Relaxed structures: F-43m ZnSe(100) on R-3m Ca2PI(10-14)

10 cells of ZnSe(100) on 4 of Ca2PI(10-14), with [02-1] along [4-40-1]; the film is strained by −0.4% and −3.9% in the plane and +2.5% along its normal. The learned potential PET-MAD placed the film on the substrate, for up to three pairs of terminations. DFT then relaxed up to 6 Å on each side of the interface, with the rest of the substrate held and the rest of the film rigid, and the same atoms of each slab alone.

The interface (48 Ca, 24 I, 24 P, 70 Se and 70 Zn atoms), relaxed in r2SCAN+rVV10:
236
Lattice="8.578 8.8878 0 -8.578 8.8878 0 0 0 50.4" pbc="T T F"
I -2.145 3.005 7.058
I 2.144 3.005 7.058
Ca -4.289 5.642 7.105
Ca 0 5.642 7.105
Ca 4.289 5.642 7.105
I -2.145 11.893 7.058
I 2.144 11.893 7.058
Ca 0 14.529 7.105
P -6.434 7.388 7.193
P -2.144 7.388 7.193
P 2.145 7.388 7.193
P 6.434 7.388 7.193
Ca 0 0.368 7.416
Ca -4.289 9.256 7.416
Ca 0 9.256 7.416
Ca 4.29 9.256 7.416
Ca -6.434 7.644 10.017
Ca -2.145 7.644 10.017
Ca 2.144 7.644 10.017
Ca 6.433 7.644 10.017
P 0 0.621 10.247
P -4.289 9.509 10.247
P 0 9.509 10.247
P 4.289 9.509 10.247
I -4.29 5.045 10.277
I -0.001 5.045 10.277
I 4.288 5.045 10.277
I -0.001 13.932 10.277
Ca -2.144 2.474 10.452
Ca 2.145 2.474 10.452
Ca -2.144 11.362 10.452
Ca 2.145 11.362 10.452
Ca 0 0.82 13.07
Ca -4.289 9.708 13.07
Ca 0 9.708 13.07
Ca 4.289 9.708 13.07
P -2.144 2.679 13.315
P 2.145 2.679 13.315
I -6.434 7.122 13.315
I -2.144 7.122 13.315
I 2.145 7.122 13.315
I 6.434 7.122 13.315
P -2.144 11.566 13.315
P 2.144 11.566 13.315
Ca -4.289 4.537 13.559
Ca 0 4.537 13.559
Ca 4.289 4.537 13.559
Ca 0 13.425 13.559
Ca -2.144 2.89 16.155
Ca 2.144 2.89 16.155
Ca -2.144 11.778 16.155
Ca 2.145 11.778 16.155
I 0 0.304 16.399
P -4.289 4.748 16.399
P 0 4.748 16.399
P 4.289 4.748 16.399
I -4.289 9.192 16.399
I 0 9.192 16.399
I 4.289 9.192 16.399
P 0 13.636 16.399
Ca -2.144 6.606 16.643
Ca 2.144 6.606 16.643
Ca -2.145 15.494 16.643
Ca 2.144 15.494 16.643
Ca -4.223 4.936 19.229
Ca 4.242 4.968 19.247
Ca 0.015 13.83 19.206
Ca -0.005 4.953 19.258
I -2.174 11.291 19.339
P -6.392 6.774 19.433
I -2.112 2.304 19.499
I 2.102 2.345 19.48
P -2.104 6.846 19.499
P 6.418 6.807 19.496
P 2.122 6.878 19.542
I 2.202 11.259 19.483
Ca -4.284 8.683 19.598
Ca -0.012 8.747 19.653
Ca 4.314 8.691 19.678
Ca 0.038 17.484 19.706
Ca -6.188 6.888 22.225
Ca 6.365 6.856 22.327
P -4.238 8.988 22.349
I -0.018 13.299 22.308
Ca 2.036 7.061 22.38
Ca -2.145 7.195 22.353
I -0.049 4.34 22.478
I 4.116 4.484 22.522
P 4.359 8.963 22.515
P -0.012 9.219 22.493
Ca -2.334 10.994 22.487
I -4.135 4.42 22.59
P 0.142 17.491 22.582
Ca -6.332 10.609 22.911
Ca 2.278 10.915 22.873
Ca 6.752 10.499 23.383
Zn -0.579 9.876 24.643
Zn 0.441 16.433 24.638
Zn 4.113 8.707 24.762
Se -1.764 11.902 25.427
Zn -3.024 5.17 25.531
Se 1.433 14.372 25.486
Se 5.059 6.768 25.745
Se -3.763 7.28 25.701
Se -5.339 10.212 25.748
Se 1.475 5.299 25.794
Se 3.017 10.595 25.788
Se -1.921 3.234 25.871
Se -0.022 8.172 26.085
Se 8.048 9.143 26.052
Zn 2.599 3.418 26.411
Zn -0.201 13.184 26.911
Zn -3.392 11.159 27.043
Zn -5.518 6.202 27.125
Zn -0.205 4.357 27.293
Zn 3.257 6.168 27.25
Zn -1.997 7.802 27.345
Zn -7.144 9.614 27.344
Zn 4.783 11.356 27.305
Zn 6.53 7.818 27.353
Zn 1.438 9.564 27.36
Se -4.448 13.057 28.54
Se 0.573 11.467 28.601
Se 3.946 13.248 28.602
Se -1.084 14.855 28.598
Se -6.29 7.842 28.736
Se 0.643 2.571 28.75
Se -1.173 6 28.771
Se 2.374 7.812 28.782
Se -2.804 9.586 28.755
Se 5.692 9.636 28.758
Zn -1.057 10.533 30.138
Zn 2.29 12.273 30.115
Zn -2.777 14.059 30.124
Zn 0.553 15.791 30.137
Zn -1.116 1.614 30.156
Zn 2.417 3.428 30.154
Zn -2.919 5.115 30.159
Zn 0.589 6.931 30.151
Zn -4.56 8.716 30.168
Zn 4.039 8.726 30.22
Se -1.973 3.385 31.581
Se 1.458 5.162 31.581
Se -3.689 6.94 31.581
Se 4.889 6.94 31.581
Se -0.258 8.718 31.581
Se 8.32 8.718 31.581
Se -5.404 10.495 31.581
Se 3.174 10.495 31.581
Se -1.973 12.273 31.581
Se 1.458 14.05 31.581
Zn -0.258 4.274 33.048
Zn -5.405 6.051 33.048
Zn 3.173 6.051 33.048
Zn -1.974 7.829 33.048
Zn 6.604 7.829 33.048
Zn -7.121 9.607 33.048
Zn 1.457 9.607 33.048
Zn -3.69 11.384 33.048
Zn 4.888 11.384 33.048
Zn -0.258 13.162 33.048
Se 0.6 2.496 34.475
Se 4.031 4.274 34.475
Se -1.115 6.051 34.475
Se -6.262 7.829 34.475
Se 2.316 7.829 34.475
Se -2.831 9.606 34.475
Se 5.747 9.606 34.475
Se 0.6 11.384 34.475
Se 4.031 13.162 34.475
Se -1.115 14.939 34.475
Zn -1.116 1.607 35.941
Zn 2.315 3.385 35.941
Zn -2.832 5.163 35.941
Zn 0.599 6.94 35.941
Zn -4.548 8.718 35.941
Zn 4.031 8.718 35.941
Zn -1.116 10.495 35.941
Zn 2.315 12.273 35.941
Zn -2.832 14.05 35.941
Zn 0.599 15.828 35.941
Se -1.973 3.385 37.368
Se 1.458 5.162 37.368
Se -3.689 6.94 37.368
Se 4.889 6.94 37.368
Se -0.258 8.718 37.368
Se 8.32 8.718 37.368
Se -5.404 10.495 37.368
Se 3.174 10.495 37.368
Se -1.973 12.273 37.368
Se 1.458 14.05 37.368
Zn -0.258 4.274 38.835
Zn -5.405 6.051 38.835
Zn 3.173 6.051 38.835
Zn -1.974 7.829 38.835
Zn 6.604 7.829 38.835
Zn -7.121 9.607 38.835
Zn 1.457 9.607 38.835
Zn -3.69 11.384 38.835
Zn 4.888 11.384 38.835
Zn -0.258 13.162 38.835
Se 0.586 2.505 40.258
Se 4.036 4.261 40.261
Se -1.11 6.038 40.261
Se -6.257 7.816 40.261
Se 2.301 7.838 40.258
Se -2.846 9.615 40.258
Se 5.752 9.593 40.261
Se 0.605 11.371 40.261
Se 4.017 13.17 40.258
Se -1.13 14.948 40.258
Zn -1.119 1.606 41.748
Zn 2.308 3.382 41.736
Zn -2.838 5.16 41.736
Zn 0.596 6.938 41.748
Zn -4.55 8.716 41.748
Zn 4.024 8.715 41.736
Zn -1.123 10.492 41.736
Zn 2.312 12.271 41.748
Zn -2.835 14.049 41.748
Zn 0.593 15.825 41.736
Se -2.24 3.259 43.221
Se 1.713 5.281 43.221
Se 4.622 6.814 43.221
Se -3.434 7.058 43.221
Se -0.525 8.592 43.221
Se -5.672 10.369 43.221
Se 3.428 10.614 43.221
Se -1.719 12.391 43.221
Se 1.191 13.924 43.221
Se -0.003 17.724 43.221
Zn -0.263 4.269 43.374
Zn -5.41 6.047 43.374
Zn 6.599 7.825 43.374
Zn 1.452 9.602 43.374
Zn -3.695 11.38 43.374

The strained slab of F-43m ZnSe(100) alone (70 Se and 70 Zn atoms), relaxed in r2SCAN+rVV10:
140
Lattice="8.578 8.8878 0 -8.578 8.8878 0 0 0 32" pbc="T T F"
Zn 2.33 3.393 7.117
Zn -2.818 5.17 7.116
Zn 4.043 8.727 7.116
Zn -1.103 10.502 7.116
Zn 0.613 15.836 7.115
Se -1.841 3.161 7.247
Se 1.346 5.399 7.249
Se 5.02 6.717 7.248
Se -3.801 7.176 7.249
Se -0.126 8.492 7.247
Se 8.209 8.954 7.249
Se -5.272 10.271 7.247
Se 3.061 10.732 7.25
Se -2.085 12.508 7.25
Se 1.591 13.826 7.247
Zn -0.246 4.277 8.768
Zn -5.392 6.055 8.768
Zn 3.184 6.055 8.757
Zn -1.962 7.832 8.756
Zn 6.617 7.832 8.768
Zn -7.108 9.61 8.757
Zn 1.469 9.609 8.768
Zn -3.677 11.387 8.768
Zn 4.901 11.387 8.757
Zn -0.246 13.166 8.757
Se 0.629 2.504 10.207
Se 4.027 4.273 10.206
Se -1.12 6.05 10.206
Se -6.267 7.828 10.207
Se 2.343 7.837 10.207
Se -2.802 9.614 10.207
Se 5.743 9.605 10.207
Se 0.596 11.383 10.206
Se 4.06 13.17 10.207
Se -1.087 14.947 10.207
Zn -1.103 1.613 11.658
Zn 2.327 3.391 11.68
Zn -2.819 5.168 11.68
Zn 0.611 6.946 11.658
Zn -4.535 8.724 11.658
Zn 4.043 8.723 11.68
Zn -1.103 10.501 11.68
Zn 2.327 12.279 11.658
Zn -2.82 14.056 11.658
Zn 0.612 15.834 11.68
Se -1.964 3.389 13.091
Se 1.467 5.167 13.091
Se -3.68 6.944 13.091
Se 4.898 6.945 13.091
Se -0.249 8.722 13.091
Se 8.329 8.722 13.091
Se -5.395 10.5 13.091
Se 3.183 10.5 13.091
Se -1.964 12.277 13.091
Se 1.467 14.055 13.091
Zn -0.249 4.278 14.558
Zn -5.396 6.056 14.558
Zn 3.182 6.056 14.558
Zn -1.965 7.833 14.558
Zn 6.613 7.833 14.558
Zn -7.112 9.611 14.558
Zn 1.466 9.611 14.558
Zn -3.681 11.389 14.558
Zn 4.897 11.389 14.558
Zn -0.249 13.166 14.558
Se 0.609 2.501 15.985
Se 4.04 4.278 15.985
Se -1.106 6.056 15.985
Se -6.253 7.833 15.985
Se 2.325 7.833 15.985
Se -2.822 9.611 15.985
Se 5.756 9.611 15.985
Se 0.609 11.388 15.985
Se 4.04 13.166 15.985
Se -1.106 14.944 15.985
Zn -1.107 1.612 17.451
Zn 2.324 3.389 17.451
Zn -2.823 5.167 17.451
Zn 0.608 6.945 17.451
Zn -4.538 8.722 17.451
Zn 4.04 8.722 17.451
Zn -1.107 10.5 17.451
Zn 2.324 12.277 17.451
Zn -2.823 14.055 17.451
Zn 0.608 15.832 17.451
Se -1.964 3.389 18.878
Se 1.467 5.167 18.878
Se -3.68 6.944 18.878
Se 4.898 6.945 18.878
Se -0.249 8.722 18.878
Se 8.329 8.722 18.878
Se -5.395 10.5 18.878
Se 3.183 10.5 18.878
Se -1.964 12.277 18.878
Se 1.467 14.055 18.878
Zn -0.249 4.278 20.345
Zn -5.396 6.056 20.345
Zn 3.182 6.056 20.345
Zn -1.965 7.833 20.345
Zn 6.613 7.833 20.345
Zn -7.112 9.611 20.345
Zn 1.466 9.611 20.345
Zn -3.681 11.389 20.345
Zn 4.897 11.389 20.345
Zn -0.249 13.166 20.345
Se 0.595 2.509 21.768
Se 4.045 4.265 21.771
Se -1.101 6.043 21.771
Se -6.248 7.82 21.771
Se 2.31 7.842 21.768
Se -2.837 9.62 21.768
Se 5.761 9.598 21.771
Se 0.614 11.375 21.771
Se 4.026 13.175 21.768
Se -1.121 14.952 21.768
Zn 2.317 3.386 23.246
Zn -2.829 5.164 23.246
Zn 4.033 8.719 23.246
Zn -1.114 10.497 23.246
Zn 0.602 15.829 23.246
Zn -1.11 1.61 23.258
Zn 0.605 6.943 23.258
Zn -4.541 8.72 23.258
Zn 2.321 12.276 23.258
Zn -2.826 14.053 23.258
Se -2.231 3.264 24.731
Se 1.722 5.285 24.732
Se 4.631 6.819 24.731
Se -3.425 7.063 24.732
Se -0.516 8.596 24.731
Se -5.663 10.374 24.731
Se 3.437 10.618 24.732
Se -1.71 12.396 24.732
Se 1.2 13.929 24.731
Se 0.006 17.728 24.732
Zn -0.254 4.274 24.884
Zn -5.401 6.052 24.884
Zn 6.608 7.829 24.884
Zn 1.461 9.607 24.884
Zn -3.686 11.384 24.884

The interface (48 Ca, 24 I, 24 P, 70 Se and 70 Zn atoms), relaxed in r2SCAN+rVV10:
236
Lattice="8.578 8.8878 0 -8.578 8.8878 0 0 0 53.76" pbc="T T F"
I -2.145 3.005 7.262
I 2.144 3.005 7.262
Ca -4.289 5.642 7.309
Ca 0 5.642 7.309
Ca 4.289 5.642 7.309
I -2.145 11.893 7.262
I 2.144 11.893 7.262
Ca 0 14.529 7.309
P -6.434 7.388 7.396
P -2.144 7.388 7.396
P 2.145 7.388 7.396
P 6.434 7.388 7.396
Ca 0 0.368 7.619
Ca -4.289 9.256 7.619
Ca 0 9.256 7.619
Ca 4.29 9.256 7.619
Ca -6.434 7.644 10.22
Ca -2.145 7.644 10.22
Ca 2.144 7.644 10.22
Ca 6.433 7.644 10.22
P 0 0.621 10.451
I -4.29 5.045 10.48
I -0.001 5.045 10.48
I 4.288 5.045 10.48
P -4.289 9.509 10.451
P 0 9.509 10.451
P 4.289 9.509 10.451
I -0.001 13.932 10.48
Ca -2.144 2.474 10.656
Ca 2.145 2.474 10.656
Ca -2.144 11.362 10.656
Ca 2.145 11.362 10.656
Ca 0 0.82 13.274
Ca -4.289 9.708 13.274
Ca 0 9.708 13.274
Ca 4.289 9.708 13.274
P -2.144 2.679 13.518
P 2.145 2.679 13.518
I -6.434 7.122 13.518
I -2.144 7.122 13.518
I 2.145 7.122 13.518
I 6.434 7.122 13.518
P -2.144 11.566 13.518
P 2.144 11.566 13.518
Ca -4.289 4.537 13.762
Ca 0 4.537 13.762
Ca 4.289 4.537 13.762
Ca 0 13.425 13.762
Ca -2.144 2.89 16.358
Ca 2.144 2.89 16.358
Ca -2.144 11.778 16.358
Ca 2.145 11.778 16.358
I 0 0.304 16.603
P -4.289 4.748 16.603
P 0 4.748 16.603
P 4.289 4.748 16.603
I -4.289 9.192 16.603
I 0 9.192 16.603
I 4.289 9.192 16.603
P 0 13.636 16.603
Ca -2.144 6.606 16.847
Ca 2.144 6.606 16.847
Ca -2.145 15.494 16.847
Ca 2.144 15.494 16.847
Ca -0.005 4.969 19.408
Ca -4.287 4.94 19.462
Ca 4.281 4.968 19.451
Ca -0.002 13.834 19.467
I -2.159 2.339 19.627
I 2.16 2.35 19.603
P -6.432 6.79 19.714
P -2.158 6.815 19.673
P 2.132 6.839 19.662
P 6.443 6.806 19.701
I -2.137 11.28 19.719
I 2.12 11.267 19.69
Ca -4.29 8.664 19.918
Ca -0.027 8.68 19.929
Ca 4.293 8.669 19.908
Ca 0.008 17.543 19.904
I -0.031 4.357 22.507
Ca -2.163 7.02 22.505
Ca 2.121 7.036 22.489
Ca -6.412 7.043 22.575
Ca 6.451 7.04 22.55
P 0.037 0.051 22.729
I 4.207 4.482 22.695
P 4.281 8.893 22.739
P -4.291 8.922 22.754
P -0.037 8.878 22.785
Ca -6.416 10.719 22.788
I 4.329 13.219 22.809
Ca 6.426 10.65 22.879
Ca 2.109 10.672 22.923
Ca -2.163 10.671 23.033
I -0.011 13.321 23.079
Se 6.832 8.443 25.653
Se -5.187 6.731 25.763
Se 2.138 9.716 25.807
Se -3.241 11.828 25.825
Se 0.165 4.689 25.899
Zn 8.259 8.886 27.421
Zn 0.535 9.423 27.448
Zn -3.753 7.194 27.495
Zn 5.578 7.716 27.469
Zn 2.222 14.702 27.524
Zn 3.221 10.738 27.572
Zn -4.581 11.103 27.551
Zn -1.976 12.587 27.596
Zn -1.149 4.024 27.657
Zn 1.426 5.424 27.668
Se -0.721 1.992 28.879
Se 2.736 3.805 28.916
Se -2.496 5.628 28.886
Se 0.947 7.441 28.898
Se -4.162 9.147 28.9
Se -0.718 10.951 28.883
Se 2.681 12.726 28.864
Se -2.49 14.576 28.853
Se 0.939 16.277 28.888
Se 4.405 9.185 29.015
Zn 0.985 2.909 30.362
Zn -4.186 4.711 30.378
Zn 4.427 4.754 30.38
Zn -0.767 6.529 30.367
Zn -5.927 8.3 30.363
Zn 2.666 8.257 30.412
Zn -2.433 10.036 30.372
Zn 6.147 10.089 30.417
Zn 0.97 11.863 30.383
Zn -0.76 15.376 30.369
Se 0.112 4.721 31.773
Se -5.045 6.512 31.787
Se 3.544 6.494 31.819
Se -1.604 8.28 31.815
Se 6.981 8.274 31.813
Se -6.748 10.055 31.815
Se 1.819 10.071 31.808
Se -3.306 11.83 31.789
Se 5.257 11.852 31.816
Se 0.106 13.621 31.805
Zn 0.111 0.284 33.271
Zn -1.604 3.839 33.271
Zn 1.827 5.616 33.271
Zn -3.32 7.394 33.271
Zn 5.258 7.394 33.271
Zn 0.111 9.171 33.271
Zn -5.036 10.949 33.271
Zn 3.542 10.949 33.271
Zn -1.604 12.726 33.271
Zn 1.827 14.504 33.271
Se -0.746 2.061 34.698
Se 2.686 3.839 34.698
Se -2.461 5.616 34.698
Se 0.97 7.394 34.698
Se -4.177 9.171 34.698
Se 4.401 9.171 34.698
Se -0.746 10.949 34.698
Se 2.686 12.726 34.698
Se -2.461 14.504 34.698
Se 0.97 16.282 34.698
Zn 0.969 2.95 36.164
Zn -4.178 4.728 36.164
Zn 4.4 4.727 36.164
Zn -0.747 6.505 36.164
Zn -5.893 8.283 36.164
Zn 2.685 8.283 36.164
Zn -2.462 10.06 36.164
Zn 6.116 10.06 36.164
Zn 0.969 11.838 36.164
Zn -0.746 15.393 36.164
Se 0.112 4.727 37.592
Se -5.035 6.505 37.592
Se 3.543 6.505 37.592
Se -1.603 8.283 37.592
Se 6.974 8.282 37.592
Se -6.75 10.06 37.592
Se 1.828 10.06 37.592
Se -3.319 11.838 37.592
Se 5.259 11.838 37.592
Se 0.112 13.615 37.592
Zn 0.111 0.284 39.058
Zn -1.604 3.839 39.058
Zn 1.827 5.616 39.058
Zn -3.32 7.394 39.058
Zn 5.258 7.394 39.058
Zn 0.111 9.171 39.058
Zn -5.036 10.949 39.058
Zn 3.542 10.949 39.058
Zn -1.604 12.726 39.058
Zn 1.827 14.504 39.058
Se -0.746 2.061 40.485
Se 2.686 3.839 40.485
Se -2.461 5.616 40.485
Se 0.97 7.394 40.485
Se -4.177 9.171 40.485
Se 4.401 9.171 40.485
Se -0.746 10.949 40.485
Se 2.686 12.726 40.485
Se -2.461 14.504 40.485
Se 0.97 16.282 40.485
Zn 0.954 2.937 41.947
Zn -4.193 4.714 41.947
Zn 4.416 4.744 41.948
Zn -0.731 6.521 41.948
Zn -5.878 8.299 41.948
Zn 2.669 8.269 41.947
Zn -2.478 10.047 41.947
Zn 6.131 10.076 41.948
Zn 0.985 11.854 41.948
Zn -0.762 15.38 41.947
Se 0.11 4.727 43.375
Se -5.037 6.505 43.375
Se 3.54 6.504 43.403
Se -1.607 8.282 43.403
Se 6.973 8.282 43.375
Se -6.754 10.059 43.403
Se 1.826 10.06 43.375
Se -3.321 11.838 43.375
Se 5.256 11.837 43.403
Se 0.109 13.614 43.403
Zn -1.817 4.272 44.772
Zn 2.041 5.179 44.773
Zn -3.106 6.957 44.773
Zn 5.045 7.827 44.772
Zn -8.253 8.735 44.773
Zn -0.102 9.604 44.772
Zn 3.756 10.512 44.773
Zn -5.248 11.382 44.772
Zn -1.39 12.29 44.773
Zn 1.614 14.937 44.772
Se 2.673 3.83 46.507
Se -2.474 5.607 46.507
Se 4.389 9.162 46.507
Se -0.758 10.94 46.507
Se 0.958 16.273 46.507

The strained slab of F-43m ZnSe(100) alone (70 Se and 70 Zn atoms), relaxed in r2SCAN+rVV10:
140
Lattice="8.578 8.8878 0 -8.578 8.8878 0 0 0 34.56" pbc="T T F"
Se 0.113 4.722 6.909
Se -5.034 6.5 6.908
Se 6.976 8.277 6.908
Se 1.829 10.055 6.909
Se -3.318 11.832 6.908
Zn -1.185 4.058 8.672
Zn 1.4 5.404 8.674
Zn -3.747 7.182 8.674
Zn 5.678 7.613 8.672
Zn 8.263 8.959 8.674
Zn 0.531 9.39 8.672
Zn 3.117 10.737 8.674
Zn -4.616 11.168 8.672
Zn -2.031 12.514 8.674
Zn 2.246 14.723 8.672
Se -0.751 2.063 10.015
Se 2.682 3.841 10.042
Se -2.465 5.619 10.042
Se 0.964 7.396 10.015
Se -4.183 9.174 10.015
Se 4.398 9.174 10.042
Se -0.749 10.951 10.042
Se 2.68 12.729 10.015
Se -2.467 14.507 10.015
Se 0.966 16.284 10.042
Zn 0.971 2.927 11.506
Zn -4.176 4.705 11.506
Zn 4.392 4.754 11.508
Zn -0.755 6.531 11.508
Zn -5.902 8.309 11.508
Zn 2.687 8.26 11.505
Zn -2.46 10.037 11.506
Zn 6.107 10.086 11.508
Zn 0.961 11.864 11.508
Zn -0.745 15.37 11.506
Se 0.107 4.729 12.919
Se -5.04 6.506 12.919
Se 3.538 6.507 12.941
Se -1.609 8.285 12.941
Se 6.97 8.284 12.919
Se -6.756 10.062 12.941
Se 1.823 10.062 12.919
Se -3.324 11.839 12.919
Se 5.253 11.84 12.941
Se 0.107 13.617 12.941
Zn 0.106 0.287 14.394
Zn -1.61 3.842 14.394
Zn 1.821 5.62 14.394
Zn -3.325 7.397 14.394
Zn 5.253 7.397 14.394
Zn 0.106 9.175 14.394
Zn -5.041 10.953 14.394
Zn 3.537 10.953 14.394
Zn -1.61 12.73 14.394
Zn 1.821 14.508 14.394
Se -0.751 2.065 15.821
Se 2.68 3.842 15.821
Se -2.467 5.62 15.821
Se 0.964 7.397 15.821
Se -4.182 9.175 15.821
Se 4.396 9.175 15.821
Se -0.751 10.952 15.821
Se 2.68 12.73 15.821
Se -2.467 14.508 15.821
Se 0.965 16.285 15.821
Zn 0.964 2.954 17.288
Zn -4.183 4.731 17.288
Zn 4.395 4.731 17.288
Zn -0.752 6.509 17.288
Zn -5.899 8.286 17.288
Zn 2.679 8.286 17.288
Zn -2.468 10.064 17.288
Zn 6.11 10.064 17.288
Zn 0.964 11.841 17.288
Zn -0.752 15.396 17.288
Se 0.107 4.731 18.715
Se -5.04 6.509 18.715
Se 3.538 6.509 18.715
Se -1.609 8.286 18.715
Se 6.969 8.286 18.715
Se -6.756 10.064 18.715
Se 1.822 10.064 18.715
Se -3.325 11.841 18.715
Se 5.253 11.841 18.715
Se 0.107 13.619 18.715
Zn 0.106 0.287 20.181
Zn -1.61 3.842 20.181
Zn 1.821 5.62 20.181
Zn -3.325 7.397 20.181
Zn 5.253 7.397 20.181
Zn 0.106 9.175 20.181
Zn -5.041 10.953 20.181
Zn 3.537 10.953 20.181
Zn -1.61 12.73 20.181
Zn 1.821 14.508 20.181
Se -0.751 2.065 21.609
Se 2.68 3.842 21.609
Se -2.467 5.62 21.609
Se 0.964 7.397 21.609
Se -4.182 9.175 21.609
Se 4.396 9.175 21.609
Se -0.751 10.952 21.609
Se 2.68 12.73 21.609
Se -2.467 14.508 21.609
Se 0.965 16.285 21.609
Zn 0.948 2.94 23.07
Zn -4.199 4.718 23.07
Zn 4.41 4.747 23.071
Zn -0.736 6.525 23.071
Zn -5.883 8.303 23.071
Zn 2.664 8.273 23.07
Zn -2.483 10.051 23.07
Zn 6.126 10.08 23.071
Zn 0.979 11.858 23.071
Zn -0.767 15.383 23.07
Se 0.105 4.731 24.498
Se -5.042 6.509 24.498
Se 3.535 6.508 24.526
Se -1.612 8.286 24.526
Se 6.967 8.286 24.498
Se -6.759 10.063 24.526
Se 1.82 10.064 24.498
Se -3.327 11.841 24.498
Se 5.25 11.841 24.526
Se 0.103 13.618 24.526
Zn -1.823 4.275 25.895
Zn 2.035 5.183 25.897
Zn -3.111 6.961 25.897
Zn 5.04 7.83 25.895
Zn -8.258 8.738 25.897
Zn -0.107 9.608 25.895
Zn 3.751 10.516 25.897
Zn -5.254 11.386 25.895
Zn -1.396 12.293 25.897
Zn 1.609 14.941 25.895
Se 2.668 3.834 27.63
Se -2.479 5.611 27.63
Se 4.383 9.166 27.63
Se -0.763 10.944 27.63
Se 0.952 16.276 27.63
